Relaxed structures from a DFT study of the fcc Cu(111) / L12 Al3Zr(111) junction

They can include metastable forms and reference structures, such as a clean host or a free molecule. Learned potentials proposed many of the starting structures, and made any amorphous part.

The stack (Al45Cu80Zr15), relaxed in r2SCAN under constraints:
140
Lattice="10.0615 0 0 -5.0307 8.7135 0 0 0 33" pbc="T T F"
Cu 0 1.452 6.5
Cu 2.515 1.452 6.5
Cu 5.031 1.452 6.5
Cu 7.546 1.452 6.5
Cu -1.258 3.631 6.5
Cu 1.258 3.631 6.5
Cu 3.773 3.631 6.5
Cu 6.288 3.631 6.5
Cu -2.515 5.809 6.5
Cu 0 5.809 6.5
Cu 2.515 5.809 6.5
Cu 5.031 5.809 6.5
Cu -3.773 7.987 6.5
Cu -1.258 7.987 6.5
Cu 1.258 7.987 6.5
Cu 3.773 7.987 6.5
Cu 1.258 0.726 8.572
Cu 3.773 0.726 8.572
Cu 6.288 0.726 8.572
Cu 8.804 0.726 8.572
Cu 0 2.904 8.572
Cu 2.515 2.904 8.572
Cu 5.031 2.904 8.572
Cu 7.546 2.904 8.572
Cu -1.258 5.083 8.572
Cu 1.258 5.083 8.572
Cu 3.773 5.083 8.572
Cu 6.288 5.083 8.572
Cu -2.515 7.261 8.572
Cu 0 7.261 8.572
Cu 2.515 7.261 8.572
Cu 5.031 7.261 8.572
Cu 0.011 0 10.619
Cu 5.021 0.003 10.619
Cu 7.547 0.005 10.627
Cu 6.291 2.175 10.638
Cu 8.8 2.176 10.642
Cu 2.513 4.341 10.618
Cu -0.003 4.354 10.639
Cu 5.035 4.355 10.641
Cu 7.545 4.352 10.631
Cu -1.257 6.526 10.642
Cu 1.249 6.527 10.626
Cu 3.781 6.525 10.627
Cu 6.288 6.528 10.64
Cu 1.258 2.176 10.656
Cu 3.775 2.173 10.656
Cu -2.516 8.709 10.657
Cu 2.51 5.767 12.647
Cu 1.232 8 12.647
Cu 3.804 7.991 12.648
Cu -0.01 1.43 12.707
Cu 5.042 1.432 12.72
Cu 7.542 1.435 12.747
Cu -1.265 3.629 12.705
Cu 1.26 3.638 12.72
Cu 3.767 3.639 12.706
Cu 6.296 3.623 12.706
Cu -2.518 5.787 12.706
Cu 0.012 5.802 12.747
Cu 5.025 5.809 12.747
Cu -3.786 7.974 12.722
Cu -1.242 7.974 12.709
Cu 2.517 1.445 12.756
Cu 2.514 7.25 14.517
Cu -0.009 2.882 14.698
Cu 5.019 2.902 14.698
Cu -2.504 7.242 14.7
Cu 1.243 0.714 14.833
Cu 3.784 0.696 14.833
Cu 2.52 2.921 14.831
Cu 7.549 2.885 14.825
Cu -1.24 5.088 14.825
Cu 6.269 5.074 14.825
Cu 6.305 0.693 14.895
Cu 8.785 0.673 14.858
Cu 1.275 5.099 14.9
Cu 3.748 5.117 14.86
Cu 0.049 7.261 14.86
Cu 5.003 7.259 14.895
Al 0.026 0.027 16.994
Al 5.025 0.018 16.997
Al 7.565 1.482 16.991
Al 2.534 4.353 17
Al -0.006 5.819 16.996
Al 5.057 5.81 16.993
Al 5.066 2.89 17.086
Al 0.037 2.958 17.085
Al -2.537 7.283 17.086
Zr 2.528 7.276 17.116
Zr 2.529 1.47 17.225
Zr -2.502 4.372 17.219
Al 6.717 0.026 19.413
Al 1.686 5.814 19.414
Al 4.219 7.277 19.412
Al 1.676 0.001 19.454
Zr -0.824 1.468 19.464
Al 4.228 1.463 19.454
Al 1.686 2.941 19.455
Al 6.717 2.9 19.454
Al -0.805 4.378 19.453
Zr 4.207 4.374 19.465
Al -3.354 5.84 19.453
Zr -0.822 7.277 19.466
Al 3.364 0.025 21.824
Al 8.391 0.001 21.812
Al 0.864 1.469 21.824
Zr 5.886 1.464 21.793
Al -1.667 2.93 21.823
Al 3.364 2.911 21.824
Zr 0.856 4.377 21.793
Al 5.895 4.373 21.824
Al -1.667 5.816 21.823
Al 3.36 5.841 21.813
Zr -4.18 7.278 21.793
Al 0.872 7.277 21.813
Al 0.016 0.016 24.174
Al 5.046 0.016 24.174
Zr 2.531 1.468 24.174
Al 7.562 1.468 24.174
Al 0.016 2.921 24.174
Al 5.046 2.921 24.174
Zr -2.5 4.373 24.174
Al 2.531 4.373 24.174
Al 0.016 5.825 24.174
Al 5.046 5.825 24.174
Al -2.5 7.277 24.174
Zr 2.531 7.277 24.174
Al 1.692 0.016 26.527
Al 6.723 0.016 26.527
Zr -0.823 1.468 26.527
Al 4.208 1.468 26.527
Al 1.692 2.921 26.527
Al 6.723 2.921 26.527
Al -0.823 4.373 26.527
Zr 4.208 4.373 26.527
Al -3.338 5.825 26.527
Al 1.692 5.825 26.527
Zr -0.823 7.277 26.527
Al 4.208 7.277 26.527

The stack (Al45Cu80Zr15), relaxed in r2SCAN under constraints:
140
Lattice="10.0615 0 0 -5.0307 8.7135 0 0 0 33" pbc="T T F"
Cu 0 1.452 6.5
Cu 2.515 1.452 6.5
Cu 5.031 1.452 6.5
Cu 7.546 1.452 6.5
Cu -1.258 3.631 6.5
Cu 1.258 3.631 6.5
Cu 3.773 3.631 6.5
Cu 6.288 3.631 6.5
Cu -2.515 5.809 6.5
Cu 0 5.809 6.5
Cu 2.515 5.809 6.5
Cu 5.031 5.809 6.5
Cu -3.773 7.987 6.5
Cu -1.258 7.987 6.5
Cu 1.258 7.987 6.5
Cu 3.773 7.987 6.5
Cu 1.258 0.726 8.572
Cu 3.773 0.726 8.572
Cu 6.288 0.726 8.572
Cu 8.804 0.726 8.572
Cu 0 2.904 8.572
Cu 2.515 2.904 8.572
Cu 5.031 2.904 8.572
Cu 7.546 2.904 8.572
Cu -1.258 5.083 8.572
Cu 1.258 5.083 8.572
Cu 3.773 5.083 8.572
Cu 6.288 5.083 8.572
Cu -2.515 7.261 8.572
Cu 0 7.261 8.572
Cu 2.515 7.261 8.572
Cu 5.031 7.261 8.572
Cu 2.506 0.004 10.619
Cu 5.031 0.003 10.627
Cu 7.556 0 10.617
Cu 3.775 2.176 10.641
Cu 6.283 2.177 10.64
Cu -0.001 4.34 10.62
Cu 2.52 4.354 10.644
Cu 5.034 4.355 10.631
Cu 7.545 4.354 10.638
Cu -1.267 6.527 10.627
Cu 1.265 6.525 10.627
Cu 3.772 6.527 10.637
Cu 6.29 6.527 10.64
Cu 1.257 2.172 10.657
Cu 8.803 2.175 10.655
Cu 5.029 8.707 10.655
Cu -0.007 5.769 12.648
Cu 1.289 7.991 12.648
Cu 2.526 1.439 12.725
Cu 5.024 1.429 12.744
Cu 7.529 1.432 12.705
Cu -1.249 3.633 12.72
Cu 1.255 3.631 12.712
Cu 3.796 3.633 12.703
Cu 6.286 3.626 12.707
Cu -2.511 5.796 12.747
Cu 2.505 5.807 12.748
Cu 5.028 5.8 12.707
Cu -3.754 7.98 12.706
Cu -1.285 7.997 12.65
Cu 3.753 7.969 12.716
Cu -0.007 1.435 12.755
Cu 0.007 7.257 14.521
Cu 2.551 2.934 14.7
Cu 7.559 2.888 14.704
Cu 5.053 7.284 14.699
Cu 1.271 0.724 14.836
Cu 8.748 0.697 14.823
Cu 0.024 2.889 14.834
Cu 5.052 2.851 14.823
Cu 3.756 5.101 14.827
Cu 6.265 5.072 14.822
Cu 3.762 0.673 14.894
Cu 6.257 0.67 14.869
Cu -1.253 5.095 14.883
Cu 1.206 5.097 14.853
Cu -2.475 7.237 14.852
Cu 2.481 7.235 14.908
Al 4.926 1.367 17.006
Al -0.105 4.237 16.985
Al -2.634 5.703 16.976
Al 2.421 5.689 16.997
Al -2.641 8.61 16.989
Al 2.423 8.62 17.017
Al 2.394 2.742 17.073
Al 7.431 2.808 17.085
Al 4.86 7.131 17.075
Zr -0.11 7.155 17.117
Zr -0.121 1.338 17.223
Zr 4.913 4.242 17.217
Al 6.612 4.25 19.45
Al -0.959 5.686 19.408
Al 1.573 7.148 19.415
Al -0.96 8.611 19.414
Al 1.578 1.332 19.45
Zr 6.591 1.339 19.47
Al -0.962 2.815 19.452
Al 4.068 2.77 19.452
Zr 1.561 4.244 19.46
Al 4.063 5.707 19.451
Zr -3.469 7.147 19.458
Al 4.063 8.584 19.454
Zr 3.239 1.335 21.791
Al 8.281 1.34 21.823
Al 0.717 2.782 21.821
Al 5.747 2.803 21.822
Zr -1.79 4.248 21.791
Al 3.248 4.243 21.821
Al 0.714 5.711 21.81
Al 5.749 5.687 21.82
Al -1.775 7.148 21.81
Zr 3.235 7.147 21.792
Al -4.313 8.607 21.821
Al 0.713 8.585 21.813
Zr -0.115 1.339 24.172
Al 4.916 1.339 24.172
Al 2.4 2.792 24.172
Al 7.431 2.792 24.172
Al -0.115 4.244 24.172
Zr 4.916 4.244 24.172
Al -2.63 5.696 24.172
Al 2.4 5.696 24.172
Zr -0.115 7.148 24.172
Al 4.916 7.148 24.172
Al -2.63 8.6 24.172
Al 2.4 8.6 24.172
Al 1.562 1.339 26.525
Zr 6.593 1.339 26.525
Al -0.954 2.792 26.525
Al 4.077 2.792 26.525
Zr 1.562 4.244 26.525
Al 6.593 4.244 26.525
Al -0.954 5.696 26.525
Al 4.077 5.696 26.525
Zr -3.469 7.148 26.525
Al 1.562 7.148 26.525
Al -0.954 8.6 26.525
Al 4.077 8.6 26.525

The stack (Al45Cu80Zr15), relaxed in r2SCAN under constraints:
140
Lattice="10.0615 0 0 -5.0307 8.7135 0 0 0 33" pbc="T T F"
Cu 0 1.452 6.5
Cu 2.515 1.452 6.5
Cu 5.031 1.452 6.5
Cu 7.546 1.452 6.5
Cu -1.258 3.631 6.5
Cu 1.258 3.631 6.5
Cu 3.773 3.631 6.5
Cu 6.288 3.631 6.5
Cu -2.515 5.809 6.5
Cu 0 5.809 6.5
Cu 2.515 5.809 6.5
Cu 5.031 5.809 6.5
Cu -3.773 7.987 6.5
Cu -1.258 7.987 6.5
Cu 1.258 7.987 6.5
Cu 3.773 7.987 6.5
Cu 1.258 0.726 8.572
Cu 3.773 0.726 8.572
Cu 6.288 0.726 8.572
Cu 8.804 0.726 8.572
Cu 0 2.904 8.572
Cu 2.515 2.904 8.572
Cu 5.031 2.904 8.572
Cu 7.546 2.904 8.572
Cu -1.258 5.083 8.572
Cu 1.258 5.083 8.572
Cu 3.773 5.083 8.572
Cu 6.288 5.083 8.572
Cu -2.515 7.261 8.572
Cu 0 7.261 8.572
Cu 2.515 7.261 8.572
Cu 5.031 7.261 8.572
Cu 10.057 -0.001 10.642
Cu -1.258 2.182 10.631
Cu 1.257 2.174 10.639
Cu 3.771 2.162 10.624
Cu 6.29 2.176 10.642
Cu 0.002 4.348 10.639
Cu 2.507 4.348 10.63
Cu 5.039 4.345 10.629
Cu 7.544 4.351 10.636
Cu -3.764 6.536 10.618
Cu 1.251 6.538 10.617
Cu 3.774 6.536 10.624
Cu 2.518 8.712 10.639
Cu -1.259 6.526 10.652
Cu -2.514 8.707 10.657
Cu 0 8.705 10.657
Cu 5.061 5.811 12.649
Cu 2.521 1.446 12.724
Cu 5.022 1.447 12.711
Cu -0.017 1.459 12.702
Cu 7.564 1.455 12.698
Cu -1.26 3.638 12.715
Cu 1.265 3.613 12.745
Cu 3.769 3.593 12.657
Cu 6.285 3.619 12.748
Cu -2.541 5.798 12.714
Cu 0.026 5.799 12.701
Cu 2.489 5.82 12.651
Cu -3.791 7.976 12.714
Cu 1.278 7.976 12.724
Cu 3.769 7.955 12.734
Cu -1.258 7.955 12.754
Cu 3.774 5.093 14.532
Cu 1.221 0.756 14.711
Cu 6.311 0.771 14.706
Cu -1.247 5.169 14.702
Cu 8.807 0.641 14.795
Cu 3.781 0.672 14.82
Cu -0.027 2.926 14.832
Cu 4.99 2.91 14.849
Cu 7.575 2.91 14.831
Cu 1.306 5.035 14.843
Cu -2.584 7.269 14.837
Cu 0.065 7.256 14.831
Cu 2.553 2.898 14.873
Cu 6.259 5.03 14.876
Cu 2.517 7.211 14.925
Cu 5.024 7.195 14.873
Al 3.79 1.91 16.97
Al 6.305 3.349 16.973
Al 1.258 3.354 16.977
Al -1.273 4.747 17.048
Al 1.253 6.277 17.01
Al 6.321 6.281 17.01
Al 3.785 7.737 17.034
Al 1.296 0.423 17.069
Al 6.315 0.37 17.062
Zr 3.785 4.813 17.121
Zr 8.817 1.886 17.211
Zr -1.244 7.694 17.22
Al 7.972 0.423 19.45
Al 2.943 0.463 19.445
Al 0.457 1.895 19.443
Zr 5.464 1.892 19.449
Al 2.943 3.336 19.405
Al 7.965 3.355 19.442
Al 5.475 4.797 19.411
Al -2.097 6.226 19.446
Al 2.942 6.259 19.419
Al 0.448 7.695 19.448
Zr 0.433 4.795 19.455
Zr 5.464 7.7 19.469
Al 4.621 0.432 21.816
Al 9.65 0.451 21.818
Zr 2.113 1.895 21.786
Al 7.149 1.891 21.816
Al -0.41 3.333 21.815
Al 4.617 3.358 21.804
Al 2.127 4.796 21.808
Zr 7.138 4.795 21.786
Al 4.616 6.232 21.81
Al -0.411 6.255 21.817
Al -2.907 7.7 21.818
Zr 2.11 7.698 21.788
Al 1.272 0.439 24.168
Al 6.303 0.439 24.168
Al 3.787 1.891 24.168
Zr 8.818 1.891 24.168
Al 1.272 3.343 24.168
Al 6.303 3.343 24.168
Al -1.243 4.796 24.168
Zr 3.787 4.796 24.168
Al 1.272 6.248 24.168
Al 6.303 6.248 24.168
Zr -1.243 7.7 24.168
Al 3.787 7.7 24.168
Al 2.949 0.439 26.521
Al 7.979 0.439 26.521
Al 0.433 1.891 26.521
Zr 5.464 1.891 26.521
Al 2.949 3.343 26.521
Al 7.98 3.343 26.521
Zr 0.433 4.796 26.521
Al 5.464 4.796 26.521
Al -2.082 6.248 26.521
Al 2.949 6.248 26.521
Al 0.433 7.7 26.521
Zr 5.464 7.7 26.521

The stack (Al45Cu79Zr15), relaxed in r2SCAN under constraints:
139
Lattice="10.0615 0 0 -5.0307 8.7135 0 0 0 33" pbc="T T F"
Cu 0 1.452 6.5
Cu 2.515 1.452 6.5
Cu 5.031 1.452 6.5
Cu 7.546 1.452 6.5
Cu -1.258 3.631 6.5
Cu 1.258 3.631 6.5
Cu 3.773 3.631 6.5
Cu 6.288 3.631 6.5
Cu -2.515 5.809 6.5
Cu 0 5.809 6.5
Cu 2.515 5.809 6.5
Cu 5.031 5.809 6.5
Cu -3.773 7.987 6.5
Cu -1.258 7.987 6.5
Cu 1.258 7.987 6.5
Cu 3.773 7.987 6.5
Cu 1.258 0.726 8.572
Cu 3.773 0.726 8.572
Cu 6.288 0.726 8.572
Cu 8.804 0.726 8.572
Cu 0 2.904 8.572
Cu 2.515 2.904 8.572
Cu 5.031 2.904 8.572
Cu 7.546 2.904 8.572
Cu -1.258 5.083 8.572
Cu 1.258 5.083 8.572
Cu 3.773 5.083 8.572
Cu 6.288 5.083 8.572
Cu -2.515 7.261 8.572
Cu 0 7.261 8.572
Cu 2.515 7.261 8.572
Cu 5.031 7.261 8.572
Cu -1.252 2.174 10.626
Cu 1.253 2.174 10.629
Cu 3.771 2.175 10.647
Cu 6.291 2.175 10.647
Cu -2.513 4.356 10.629
Cu 0 4.353 10.615
Cu 2.513 4.357 10.626
Cu 5.027 4.36 10.631
Cu -1.261 6.526 10.625
Cu 1.261 6.526 10.628
Cu -2.52 8.701 10.63
Cu 0 8.706 10.647
Cu 2.524 8.708 10.631
Cu 3.772 6.534 10.655
Cu 6.286 6.528 10.655
Cu -5.027 8.707 10.654
Cu -0.001 1.43 12.729
Cu 2.493 1.415 12.686
Cu 5.031 1.441 12.729
Cu 7.569 1.429 12.698
Cu -1.249 3.625 12.675
Cu 1.249 3.628 12.675
Cu 3.774 3.645 12.697
Cu 6.274 3.653 12.686
Cu -2.525 5.805 12.729
Cu -0.002 5.792 12.676
Cu 2.526 5.804 12.729
Cu -1.281 7.966 12.697
Cu 1.294 7.973 12.686
Cu 5.016 5.82 12.751
Cu -3.784 7.955 12.751
Cu 3.799 7.979 12.751
Cu 2.496 2.874 14.656
Cu 7.534 2.923 14.656
Cu 0.028 7.255 14.656
Cu 1.211 0.633 14.827
Cu 3.746 0.708 14.788
Cu 6.313 0.7 14.788
Cu -0.001 2.873 14.781
Cu 5.034 2.919 14.788
Cu -1.272 5.084 14.781
Cu 1.272 5.086 14.782
Cu 6.243 5.155 14.826
Cu 2.609 7.249 14.827
Cu 8.821 0.683 14.863
Cu 3.792 5.102 14.861
Cu -2.549 7.25 14.861
Al 2.528 0.001 16.929
Al 0.014 1.452 16.928
Al 5.046 4.321 16.928
Al -2.503 5.772 16.926
Al 2.497 5.791 16.926
Zr 5.032 7.244 16.89
Al 2.495 8.693 16.929
Al 7.575 2.837 17.029
Al 2.548 2.929 17.03
Al -0.05 7.241 17.029
Zr 5.033 1.434 17.164
Zr 0.002 4.336 17.158
Al 4.201 5.798 19.29
Al -3.36 7.242 19.289
Al 4.201 8.687 19.291
Zr 1.684 1.441 19.387
Al 6.733 1.422 19.38
Al -0.837 2.86 19.38
Al 4.194 2.911 19.38
Al 1.703 4.348 19.379
Zr 6.716 4.331 19.386
Al -0.855 5.804 19.38
Zr 1.673 7.242 19.387
Al -0.856 8.68 19.38
Al 3.367 1.435 21.744
Zr 8.394 1.423 21.704
Al 0.839 2.895 21.743
Al 5.87 2.877 21.743
Al -1.663 4.336 21.743
Zr 3.364 4.347 21.704
Al 0.837 5.782 21.743
Al 5.863 5.808 21.722
Zr -1.683 7.242 21.704
Al 3.38 7.242 21.723
Al -4.199 8.676 21.722
Al 0.837 8.701 21.743
Al 0.005 1.433 24.089
Zr 5.036 1.433 24.089
Al 2.52 2.885 24.089
Al 7.551 2.885 24.089
Zr 0.005 4.338 24.089
Al 5.036 4.338 24.089
Al -2.51 5.79 24.089
Al 2.52 5.79 24.089
Al 0.005 7.242 24.089
Zr 5.036 7.242 24.089
Al -2.51 8.694 24.089
Al 2.52 8.694 24.089
Zr 1.682 1.433 26.442
Al 6.713 1.433 26.442
Al -0.834 2.885 26.442
Al 4.197 2.885 26.442
Al 1.682 4.338 26.442
Zr 6.713 4.338 26.442
Al -0.834 5.79 26.442
Al 4.197 5.79 26.442
Al -3.349 7.242 26.442
Zr 1.682 7.242 26.442
Al -0.834 8.694 26.442
Al 4.197 8.694 26.442

The stack (Al45Cu79Zr15), relaxed in r2SCAN under constraints:
139
Lattice="10.0615 0 0 -5.0307 8.7135 0 0 0 33" pbc="T T F"
Cu 0 1.452 6.5
Cu 2.515 1.452 6.5
Cu 5.031 1.452 6.5
Cu 7.546 1.452 6.5
Cu -1.258 3.631 6.5
Cu 1.258 3.631 6.5
Cu 3.773 3.631 6.5
Cu 6.288 3.631 6.5
Cu -2.515 5.809 6.5
Cu 0 5.809 6.5
Cu 2.515 5.809 6.5
Cu 5.031 5.809 6.5
Cu -3.773 7.987 6.5
Cu -1.258 7.987 6.5
Cu 1.258 7.987 6.5
Cu 3.773 7.987 6.5
Cu 1.258 0.726 8.572
Cu 3.773 0.726 8.572
Cu 6.288 0.726 8.572
Cu 8.804 0.726 8.572
Cu 0 2.904 8.572
Cu 2.515 2.904 8.572
Cu 5.031 2.904 8.572
Cu 7.546 2.904 8.572
Cu -1.258 5.083 8.572
Cu 1.258 5.083 8.572
Cu 3.773 5.083 8.572
Cu 6.288 5.083 8.572
Cu -2.515 7.261 8.572
Cu 0 7.261 8.572
Cu 2.515 7.261 8.572
Cu 5.031 7.261 8.572
Cu 1.257 2.182 10.631
Cu 3.776 2.178 10.629
Cu 6.286 2.174 10.637
Cu 8.8 2.176 10.629
Cu -2.513 4.352 10.637
Cu 0.004 4.36 10.631
Cu 2.508 4.365 10.635
Cu 5.03 4.356 10.636
Cu -1.245 6.533 10.635
Cu 3.765 6.532 10.631
Cu 6.289 6.528 10.629
Cu -2.509 8.707 10.631
Cu 0.003 8.703 10.631
Cu 2.51 8.698 10.635
Cu 5.024 8.706 10.631
Cu 1.258 6.532 10.658
Cu 0.01 1.443 12.681
Cu 2.508 1.441 12.682
Cu 5.03 1.422 12.699
Cu 7.534 1.415 12.688
Cu -1.237 3.636 12.7
Cu 1.256 3.637 12.729
Cu 6.287 3.624 12.723
Cu 3.751 3.652 12.688
Cu -2.482 5.808 12.688
Cu 5.009 5.817 12.699
Cu -3.775 7.992 12.681
Cu -1.248 7.977 12.729
Cu 1.243 7.962 12.75
Cu 3.762 7.975 12.728
Cu 0.023 5.801 12.751
Cu 2.505 5.824 12.751
Cu 8.793 2.146 14.664
Cu 3.762 2.197 14.664
Cu -3.745 6.531 14.662
Cu 6.293 2.145 14.791
Cu 1.26 2.192 14.789
Cu -2.498 4.365 14.792
Cu 2.466 4.43 14.833
Cu 5.006 4.363 14.791
Cu -1.17 6.529 14.832
Cu 2.468 8.626 14.833
Cu -2.501 8.699 14.789
Cu 5.011 8.696 14.788
Cu 0.014 4.383 14.865
Cu 3.738 6.528 14.868
Cu 0.016 8.675 14.865
Al 6.291 0.735 16.93
Al 1.259 3.606 16.929
Al -1.288 5.077 16.929
Al 3.773 5.055 16.931
Zr 1.248 6.527 16.896
Al -1.287 7.978 16.928
Al 3.774 7.998 16.931
Al 3.788 2.124 17.034
Al -1.244 2.217 17.034
Al 6.224 6.525 17.032
Zr 1.246 0.719 17.161
Zr 6.277 3.621 17.164
Al 0.414 5.082 19.292
Al 2.916 6.527 19.292
Al 0.415 7.972 19.292
Al 2.946 0.707 19.382
Zr 7.96 0.725 19.389
Al 5.438 2.144 19.382
Al 0.407 2.196 19.383
Al -2.084 3.634 19.381
Zr 2.929 3.615 19.389
Al 5.42 5.089 19.382
Zr -2.113 6.527 19.388
Al 5.42 7.965 19.382
Zr 4.608 0.708 21.706
Al 9.643 0.72 21.745
Al 2.084 2.161 21.745
Al 7.114 2.179 21.745
Zr -0.423 3.633 21.706
Al 4.612 3.621 21.746
Al 2.077 5.093 21.724
Al 7.112 5.068 21.745
Al -0.407 6.527 21.724
Zr 4.592 6.527 21.707
Al -2.95 7.986 21.745
Al 2.077 7.961 21.724
Zr 1.249 0.718 24.091
Al 6.28 0.718 24.091
Al 3.765 2.17 24.091
Al 8.795 2.17 24.091
Al 1.249 3.622 24.091
Zr 6.28 3.622 24.091
Al -1.266 5.075 24.091
Al 3.765 5.075 24.091
Zr 1.249 6.527 24.091
Al 6.28 6.527 24.091
Al -1.266 7.979 24.091
Al 3.765 7.979 24.091
Al 2.926 0.718 26.444
Zr 7.957 0.718 26.444
Al 0.411 2.17 26.444
Al 5.441 2.17 26.444
Zr 2.926 3.622 26.444
Al 7.957 3.622 26.444
Al 0.411 5.075 26.444
Al 5.441 5.075 26.444
Zr -2.105 6.527 26.444
Al 2.926 6.527 26.444
Al 0.411 7.979 26.444
Al 5.441 7.979 26.444

The stack (Al45Cu79Zr15), relaxed in r2SCAN under constraints:
139
Lattice="10.0615 0 0 -5.0307 8.7135 0 0 0 33" pbc="T T F"
Cu 0 1.452 6.5
Cu 2.515 1.452 6.5
Cu 5.031 1.452 6.5
Cu 7.546 1.452 6.5
Cu -1.258 3.631 6.5
Cu 1.258 3.631 6.5
Cu 3.773 3.631 6.5
Cu 6.288 3.631 6.5
Cu -2.515 5.809 6.5
Cu 0 5.809 6.5
Cu 2.515 5.809 6.5
Cu 5.031 5.809 6.5
Cu -3.773 7.987 6.5
Cu -1.258 7.987 6.5
Cu 1.258 7.987 6.5
Cu 3.773 7.987 6.5
Cu 1.258 0.726 8.572
Cu 3.773 0.726 8.572
Cu 6.288 0.726 8.572
Cu 8.804 0.726 8.572
Cu 0 2.904 8.572
Cu 2.515 2.904 8.572
Cu 5.031 2.904 8.572
Cu 7.546 2.904 8.572
Cu -1.258 5.083 8.572
Cu 1.258 5.083 8.572
Cu 3.773 5.083 8.572
Cu 6.288 5.083 8.572
Cu -2.515 7.261 8.572
Cu 0 7.261 8.572
Cu 2.515 7.261 8.572
Cu 5.031 7.261 8.572
Cu 1.257 2.165 10.617
Cu 3.775 2.174 10.631
Cu 6.281 2.169 10.642
Cu 8.795 2.181 10.617
Cu 0.009 4.357 10.617
Cu 2.523 4.354 10.64
Cu 5.041 4.352 10.649
Cu 7.542 4.359 10.641
Cu -1.258 6.533 10.631
Cu 1.256 6.541 10.641
Cu 3.767 6.523 10.648
Cu 6.284 6.541 10.649
Cu -2.507 8.706 10.642
Cu 0 8.71 10.631
Cu 2.514 8.709 10.632
Cu 5.027 8.702 10.64
Cu 5.001 1.441 12.718
Cu -0.045 1.467 12.673
Cu 2.506 1.45 12.692
Cu 7.557 1.45 12.694
Cu 1.26 3.572 12.676
Cu 3.797 3.637 12.711
Cu 6.319 3.585 12.74
Cu -1.215 3.65 12.677
Cu -2.54 5.815 12.711
Cu 0.001 5.791 12.693
Cu 2.467 5.794 12.737
Cu 5.031 5.801 12.731
Cu -3.758 8.024 12.738
Cu -1.241 7.955 12.718
Cu 1.269 8.007 12.718
Cu 3.773 7.951 12.711
Cu 3.682 0.644 14.768
Cu 8.765 0.633 14.757
Cu 6.273 0.842 14.766
Cu 1.106 1.003 14.759
Cu 2.61 2.901 14.76
Cu 7.871 2.888 14.769
Cu 1.089 4.8 14.766
Cu 6.266 4.966 14.781
Cu -1.31 5.157 14.755
Cu 3.689 5.15 14.777
Cu 0.111 7.211 14.769
Cu 5.136 7.285 14.783
Cu 5.028 2.904 14.851
Cu -2.521 7.255 14.851
Cu 2.518 7.254 14.851
Al -0.904 7.284 16.95
Al -0.808 1.524 16.958
Al 4.227 1.494 16.952
Al 1.585 2.909 16.958
Al -0.81 4.288 16.961
Al 4.228 4.318 16.958
Al -3.353 5.87 16.957
Al 4.125 7.247 16.956
Al 1.676 8.655 16.953
Zr 1.658 0.02 17.15
Zr 6.718 2.903 17.153
Zr 1.653 5.795 17.151
Al 3.363 0.005 19.385
Zr 8.376 0.006 19.401
Al 5.852 1.435 19.387
Al 0.823 1.465 19.397
Al -1.675 2.906 19.397
Zr 3.341 2.906 19.401
Al 0.823 4.348 19.397
Al 5.853 4.378 19.388
Zr -1.684 5.808 19.4
Al 3.363 5.808 19.387
Al 5.847 7.248 19.387
Al 0.816 7.28 19.386
Zr 5.022 0.002 21.739
Zr -0.009 2.907 21.738
Zr 5.022 5.811 21.739
Al 0.001 0.001 21.767
Al 2.502 1.444 21.766
Al 7.531 1.463 21.766
Al 5.035 2.907 21.763
Al 2.502 4.369 21.766
Al 7.531 4.351 21.766
Al 0.001 5.812 21.767
Al -2.531 7.274 21.763
Al 2.5 7.252 21.763
Zr 1.668 0.002 24.12
Al 6.699 0.002 24.12
Al 4.184 1.454 24.12
Al 9.214 1.454 24.12
Al 1.668 2.907 24.12
Zr 6.699 2.907 24.12
Al -0.847 4.359 24.12
Al 4.184 4.359 24.12
Zr 1.668 5.811 24.12
Al 6.699 5.811 24.12
Al -0.847 7.263 24.12
Al 4.184 7.263 24.12
Al 3.345 0.002 26.473
Zr 8.376 0.002 26.473
Al 0.83 1.454 26.473
Al 5.86 1.454 26.473
Zr 3.345 2.907 26.473
Al 8.376 2.907 26.473
Al 0.83 4.359 26.473
Al 5.86 4.359 26.473
Zr -1.686 5.811 26.473
Al 3.345 5.811 26.473
Al 0.83 7.263 26.473
Al 5.86 7.263 26.473
